Relaxed structures: C2/c ZrMo2O8(001) on F-43m AlP(110)

1 cell of ZrMo2O8(001) on 2 of AlP(110), with [110] along [1-1-2]; the film is strained by −1.6% and −4.8% in the plane and +3.0% along its normal. The learned potential PET-MAD placed the film on the substrate, for up to three pairs of terminations. DFT then relaxed up to 6 Å on each side of the interface, with the rest of the substrate held and the rest of the film rigid, and the same atoms of each slab alone.

The interface (20 Al, 12 Mo, 48 O, 20 P and 6 Zr atoms), relaxed in r2SCAN+rVV10:
106
Lattice="3.8633 5.4636 0 -3.8633 5.4636 0 0 0 51.2" pbc="T T F"
P -0.005 1.223 6.697
P -0.005 6.686 6.697
Al -1.936 7.79 7.305
Al 1.927 7.79 7.305
Al -0.001 0.003 8.719
Al -0.001 5.466 8.719
P -1.934 4.099 8.814
P 1.93 4.099 8.814
P 0 1.342 10.712
P 0 6.806 10.712
Al -1.93 8.181 10.751
Al 1.933 8.181 10.751
Al 0 0 12.659
P -1.932 4.098 12.659
P 1.932 4.098 12.659
Al 0 5.464 12.659
P 0 1.366 14.591
Al -1.932 2.732 14.591
Al 1.932 2.732 14.591
P 0 6.83 14.591
Al 0 0 16.522
P -1.932 4.098 16.522
P 1.932 4.098 16.522
Al 0 5.464 16.522
P 0 1.366 18.454
Al -1.932 2.732 18.454
Al 1.932 2.732 18.454
P 0 6.83 18.454
Al 3.848 5.452 20.349
P -1.938 4.118 20.379
P 1.936 4.074 20.428
Al 0.011 5.462 20.403
P -0.039 1.443 22.189
Al -1.894 8.083 22.331
Al -1.957 2.833 22.365
P 0.056 6.79 22.365
Al 3.804 5.497 24.004
P 1.925 4.089 24.194
P -1.975 4.152 24.338
Al 0.036 5.52 24.393
O -0.505 0.858 25.494
O 0.637 6.655 25.608
O 2.377 3.66 25.777
Mo 1.928 7.799 26.354
O -0.236 3.158 26.668
O -2.162 6.33 27.063
Mo 1.409 2.577 27.213
Zr 3.593 5.159 27.169
O 1.038 8.967 27.285
O 2.402 6.627 27.868
O 2.371 3.833 28.325
O 0.655 2.485 29.071
O -3.529 5.344 29.248
O -0.83 5.327 29.747
O 1.678 8.4 29.976
Mo 1.638 3.767 30.242
Zr -0.728 1.515 30.275
Mo -2.238 4.663 30.381
O 1.673 5.532 30.416
O -0.801 8.691 30.96
O 0.287 3.169 31.349
O -3.165 6.012 31.536
O -1.837 4.321 32.298
O 2.449 7.168 32.476
O -0.277 7.097 32.963
O 1.091 4.776 33.29
Zr -0.431 3.398 33.538
Mo -2.724 5.701 33.468
Mo 1.158 6.518 33.612
O 1.071 1.971 33.801
O -0.276 10.502 34.088
O -1.416 5.059 34.6
O 2.035 7.907 34.781
O 0.715 6.212 35.547
O 0.287 3.602 35.725
O -0.858 9.094 36.247
O -2.198 6.694 36.521
Mo 1.586 7.607 36.716
Zr -0.694 5.266 36.782
Mo 1.592 2.962 36.862
O -2.219 3.886 37.031
O -0.846 1.574 37.379
O 0.287 6.96 37.846
O 0.698 4.339 38.032
O -1.837 8.112 38.794
O -1.414 5.496 38.972
O 3.553 5.525 39.489
O 1.018 8.616 39.739
Mo 1.123 3.972 39.985
Zr -0.428 7.146 40.015
Mo -2.743 4.885 40.093
O 1.065 5.71 40.304
O -0.326 3.359 40.58
O -1.458 8.832 41.153
O -1.862 6.256 41.285
O -3.175 4.523 41.997
O 0.386 7.347 42.055
O -0.683 1.716 42.832
Mo 1.608 6.668 43.239
Mo -2.253 5.84 43.252
Zr -0.532 8.941 43.285
O 1.805 4.9 43.489
O -0.788 5.108 43.625
O -1.966 7.543 43.781
O -3.406 5.014 44.375
O 0.914 7.713 44.502

The strained slab of C2/c ZrMo2O8(001) alone (12 Mo, 48 O and 6 Zr atoms), relaxed in r2SCAN+rVV10:
66
Lattice="3.8633 5.4636 0 -3.8633 5.4636 0 0 0 32" pbc="T T F"
O 1.854 6.536 6.666
O 2.299 3.778 6.802
O 0.868 1.246 7.394
O -0.309 3.683 7.571
O 0.957 9.336 7.69
Mo 1.16 2.947 7.93
Zr 3.32 5.305 7.886
Mo 1.159 7.571 7.93
O -0.417 7.062 8.327
O 2.366 6.879 9.122
O 2.105 4.251 9.177
O 0.773 2.522 9.887
O -3.478 5.416 10.007
O -0.75 5.421 10.612
O -2.143 3.073 10.855
Mo 1.66 3.889 11.076
Zr -0.677 1.628 11.151
Mo -2.21 4.811 11.186
O 1.761 5.62 11.438
O -0.765 8.723 11.676
O 0.329 3.277 12.187
O -3.123 6.12 12.374
O -1.795 4.429 13.136
O 2.491 7.276 13.314
O -0.235 7.205 13.802
O 1.133 4.884 14.129
Mo -2.682 5.809 14.306
Zr -0.388 3.506 14.376
Mo 1.2 6.626 14.45
O 1.114 2.079 14.639
O 3.629 5.146 14.926
O -1.374 5.167 15.438
O -1.786 2.552 15.619
O 0.757 6.319 16.385
O 0.33 3.709 16.563
O -0.815 9.201 17.085
O -2.155 6.801 17.359
Zr -0.652 5.374 17.621
Mo 1.629 7.715 17.554
Mo 1.634 3.07 17.7
O -2.177 3.994 17.869
O -0.804 1.681 18.217
O 0.329 7.067 18.684
O 0.74 4.447 18.871
O -1.795 8.22 19.632
O -1.372 5.603 19.811
O 3.595 5.633 20.328
O 1.06 8.724 20.578
Mo 1.165 4.08 20.823
Mo -2.701 4.993 20.931
Zr -0.385 7.254 20.854
O 1.107 5.818 21.142
O -0.284 3.466 21.418
O 2.447 3.477 21.991
O -1.82 6.364 22.123
O -3.133 4.631 22.835
O 0.428 7.455 22.893
O -0.641 1.824 23.67
Mo -2.211 5.947 24.09
Mo 1.65 6.776 24.077
Zr -0.49 9.049 24.123
O 1.847 5.008 24.327
O -0.746 5.216 24.464
O -1.924 7.651 24.619
O -3.363 5.121 25.213
O 0.956 7.821 25.34
